Relaxed surfaces of Y2Ge2O7 (P43212)

Miller indices refer to the conventional cell with roughly a = 6.8 Å, c = 12.4 Å. A slab's termination, or an adsorbate's site, needn't be the most stable one. Unless it was free, the lattice is the bulk crystal's, which may come from another functional.

A (001) slab (8 Ge, 28 O and 8 Y atoms), relaxed in r2SCAN+rVV10:
44
Lattice="6.7949 0 0 0 6.7949 0 0 0 27.9332" pbc="T T F"
O 0.367 6.69 7.477
Y 2.403 6.512 8.109
Ge 5.902 6.212 8.534
O 4.465 0.433 8.552
O 5.467 4.583 8.807
O 2.19 4.886 9.319
O 2.111 1.098 9.744
O 6.457 6.497 10.344
O 6.258 2.217 10.684
Ge 0.728 1.063 10.795
Y 4.19 1.145 10.79
Ge 2.697 4.563 10.94
Y 5.88 4.321 10.962
O 3.801 3.23 11.054
O 3.884 5.779 11.547
O 1.225 4.427 11.864
O 1.558 1.032 12.331
O 4.359 1.263 13.087
O 5.647 3.886 13.296
O 6.543 6.295 13.843
Ge 4.447 2.762 13.939
Y 4.361 5.924 13.858
Ge 1.05 0.636 13.995
O 3.145 3.897 14.09
Y 0.964 4.268 14.075
O 2.25 6.307 14.637
O 0.962 2.134 14.846
O 4.955 2.366 15.602
O 4.623 5.765 16.069
O 0.486 4.413 16.386
O 0.403 0.167 16.879
Ge 6.094 5.63 16.993
Y 2.483 5.871 16.971
Y 0.793 2.252 17.144
Ge 4.125 2.335 17.138
O 2.861 1.18 17.25
O 3.059 3.696 17.59
O 5.508 2.299 18.189
O 5.588 5.307 18.615
O 2.07 5.609 19.126
O 1.067 2.964 19.381
Ge 2.504 3.98 19.399
Y 5.8 3.68 19.824
O 3.765 3.502 20.457

A (101) slab (16 Ge, 56 O and 16 Y atoms), relaxed in r2SCAN+rVV10:
88
Lattice="6.7949 0 0 0 14.1204 0 0 0 27.6034" pbc="T T F"
O 4.382 13.592 7.789
O 1.402 12.788 8.132
O 2.846 6.144 8.436
O 2.008 9.373 8.692
Ge 2.955 13.262 8.731
O 3.669 2.767 8.837
Y 6.158 12.772 8.828
O 6.158 10.158 9.029
Y 3.995 9.751 9.149
Y 5.692 2.823 9.228
O 1.042 3.258 9.308
O 5.617 5.09 9.323
Ge 4.071 5.887 9.618
Y 1.103 5.579 9.675
O 3.77 11.935 9.697
Ge 2.386 2.221 9.825
Ge 0.7 9.304 9.788
O 2.46 0.437 9.893
O 6.099 0.745 9.93
O 4.522 7.545 10.232
O 0.642 7.653 10.456
O 3.046 5.159 10.857
O 6.321 12.352 10.931
O 3.989 9.803 11.277
O 0.998 9.997 11.449
O 2.429 2.392 11.575
O 5.657 2.765 11.565
Ge 5.913 0.918 11.656
O 0.502 5.293 11.94
Ge 4.338 8.219 11.886
Ge 0.691 11.649 12.011
Y 4.273 11.856 11.975
O 4.548 0.034 12.304
O 2.164 12.507 12.302
Ge 6.19 4.103 12.697
Y 2.574 4.22 12.804
Y 0.928 7.543 12.764
O 0.271 0.529 12.873
Y 2.476 0.575 12.908
O 3.157 7.415 12.851
O 5.665 8.324 13.006
O 4.735 4.814 13.319
O 6.395 11.65 13.4
O 0.568 3.402 13.746
O 3.965 10.682 13.857
O 2.997 2.434 14.204
O 1.337 9.27 14.284
O 2.268 5.76 14.598
Y 5.873 13.509 14.696
O 3.668 13.555 14.731
Y 4.325 6.541 14.84
O 6.555 6.669 14.752
Y 5.971 9.864 14.799
Ge 2.793 9.981 14.906
O 5.561 1.577 15.302
O 1.15 14.05 15.299
Y 0.875 2.228 15.628
Ge 4.089 2.435 15.592
Ge 0.94 5.865 15.718
O 3.899 8.791 15.664
Ge 2.515 13.166 15.948
O 2.26 11.319 16.038
O 5.827 11.692 16.028
O 4.396 4.087 16.154
O 0.591 4.281 16.326
O 2.923 1.732 16.672
O 6.443 8.925 16.746
O 4.04 6.431 17.148
O 1.125 6.539 17.371
O 2.702 13.339 17.674
O 5.858 13.647 17.71
Ge 4.098 4.779 17.816
Ge 5.784 11.863 17.779
O 0.372 2.149 17.907
Y 4.501 8.505 17.929
Ge 0.674 8.197 17.986
O 2.219 8.994 18.281
O 4.439 10.826 18.295
Y 2.294 11.261 18.375
Y 0.597 4.333 18.454
O 2.76 3.926 18.574
Y 2.76 1.312 18.776
O 0.272 11.317 18.766
Ge 6.353 0.822 18.873
O 5.405 4.711 18.911
O 6.243 7.94 19.167
O 4.8 1.295 19.471
O 0.985 0.492 19.814

A (201) slab (32 Ge, 112 O and 32 Y atoms), relaxed in r2SCAN+rVV10:
176
Lattice="6.7949 0 0 0 25.6716 0 0 0 28.2744" pbc="T T F"
O 2.737 7.185 7.667
O 5.912 17.91 7.912
O 6.072 14.626 7.958
O 0.59 20.527 8.05
O 4.221 0.812 8.2
Y 0.928 22.823 8.346
O 5.55 6.276 8.646
Ge 5.812 16.359 8.63
O 2.836 18.051 8.592
O 5.75 23.731 8.597
O 1.434 25.085 8.643
O 0.678 12.268 8.683
O 2.895 22.156 8.694
O 3.54 4.012 8.753
Ge 4.017 7.132 8.823
Ge 6.27 19.471 8.872
Y 1.04 6.848 8.974
Ge 2.859 0.328 9.15
Y 5.567 4.072 9.056
O 0.928 4.586 9.134
O 4.77 8.766 9.065
Ge 0.533 14.056 9.201
O 2.237 14.386 9.248
Y 6.011 0.051 9.276
O 3.388 11.274 9.335
Y 4.208 13.577 9.333
Y 2.567 20.008 9.318
O 4.843 20.282 9.41
O 1.079 9.446 9.545
Ge 1.58 11.087 9.582
O 4.465 15.846 9.65
O 1.938 1.792 9.736
Ge 2.234 3.535 9.746
O 0.298 15.994 9.795
Y 4.589 22.557 10.001
Y 2.385 16.806 10.077
O 5.888 2.234 10.192
O 2.988 6.711 10.212
Ge 4.281 9.909 10.247
O 0.456 18.874 10.207
O 0.273 22.249 10.399
O 3.745 25.052 10.412
O 6.217 13.693 10.553
O 0.466 6.966 11.212
O 2.919 21.48 11.297
O 5.588 4.504 11.43
O 3.132 9.416 11.432
O 5.617 10.298 11.36
O 1.388 11.543 11.411
O 3.956 12.965 11.4
O 2.654 18.673 11.42
O 2.418 3.94 11.462
O 6.34 25.427 11.478
Ge 1.367 22.103 11.724
Ge 5.823 2.718 11.846
Y 0.955 9.086 11.817
Y 5.541 15.748 11.762
O 3.347 15.741 12.065
O 5.239 17.817 12.217
Y 2.613 5.999 12.311
Ge 6.179 5.992 12.281
O 4.81 23.111 12.339
Ge 2.68 12.379 12.423
Y 5.991 12.372 12.386
Y 0.446 18.797 12.388
O 4.704 6.86 12.544
O 0.764 16.452 12.499
Ge 3.917 18.903 12.586
Y 4.219 25.221 12.581
O 4.531 1.919 12.732
O 5.001 20.292 12.73
O 1.521 23.575 12.706
Ge 0.722 25.156 12.724
O 2.156 0.465 12.854
O 0.804 20.891 12.88
O 0.24 2.562 13.05
O 1.621 13.667 13.019
Ge 2.037 15.444 13.13
Y 2.43 2.615 13.319
Y 4.415 8.974 13.288
O 2.3 8.06 13.44
O 0.554 5.574 13.478
O 3.564 11.38 13.529
O 5.633 14.321 13.455
Ge 4.537 21.844 13.46
O 6.594 8.584 13.697
O 3.063 4.72 14.141
O 3.105 18.721 14.11
O 6.46 25.408 14.133
O 6.502 11.407 14.165
O 3.196 21.543 14.577
O 0.167 18.748 14.745
Ge 1.14 8.283 14.814
O 2.235 15.806 14.82
O 5.698 22.068 14.834
O 3.951 24.554 14.796
Y 5.828 1.841 14.956
Y 1.018 21.153 14.986
Ge 5.435 14.684 15.144
O 3.637 1.894 15.225
O 5.019 16.461 15.255
O 5.553 3.991 15.42
O 4.202 9.237 15.394
O 1.133 2.537 15.542
O 1.603 9.836 15.545
Ge 4.119 4.971 15.551
O 4.919 6.553 15.569
Y 0.822 4.906 15.693
Ge 0.519 11.225 15.689
O 1.307 23.268 15.731
O 4.162 13.676 15.775
O 1.413 7.017 15.936
Y 3.844 11.33 15.886
Ge 6.077 17.749 15.852
Y 2.593 17.756 15.888
Ge 2.782 24.136 15.993
Y 6.011 24.128 15.964
O 1.841 12.311 16.057
O 6.745 14.387 16.209
Ge 2.426 1.738 16.428
Y 2.143 14.379 16.512
Y 4.352 21.042 16.457
Ge 4.764 8.025 16.55
O 5.815 0.516 16.812
O 2.943 4.7 16.796
O 6.529 20.712 16.842
O 2.19 25.624 16.845
O 6.051 11.455 16.855
O 0.559 17.163 16.874
O 4.785 18.585 16.863
O 2.219 19.829 16.914
O 6.317 8.648 16.977
O 3.863 23.162 17.063
O 2.819 16.435 17.721
O 0.347 5.076 17.862
O 3.67 7.879 17.875
Ge 0.883 20.219 18.027
O 2.491 2.223 18.082
O 3.853 11.254 18.067
O 6.385 23.417 18.062
Y 5.783 13.322 18.197
Y 1.191 7.57 18.273
Ge 5.632 0.921 18.528
O 5.336 2.664 18.538
O 3.696 14.134 18.48
O 1.067 14.282 18.625
Ge 4.977 19.041 18.692
O 4.476 20.682 18.73
O 1.446 9.846 18.865
Y 0.81 16.551 18.942
O 6.785 18.854 18.94
Y 2.613 4.406 18.998
Y 5.965 10.12 18.957
O 5.635 15.742 19.027
Ge 6.257 4.128 19.125
Ge 3.93 16.071 19.073
O 4.326 25.542 19.14
Y 2.169 0.384 19.218
O 1.373 21.362 19.209
Y 4.437 23.28 19.301
Ge 2.872 10.657 19.402
O 0.143 0.445 19.522
Ge 0.62 22.996 19.451
O 4.832 5.042 19.631
O 6.292 7.972 19.58
Ge 2.414 13.769 19.644
O 4.075 17.86 19.591
O 2.152 23.852 19.628
O 2.352 6.397 19.678
O 6.234 12.077 19.683
Y 4.326 7.304 19.928
O 0.824 3.644 20.075
O 3.987 9.601 20.224
O 2.675 15.502 20.317
O 2.514 12.218 20.363
O 6.134 22.943 20.608
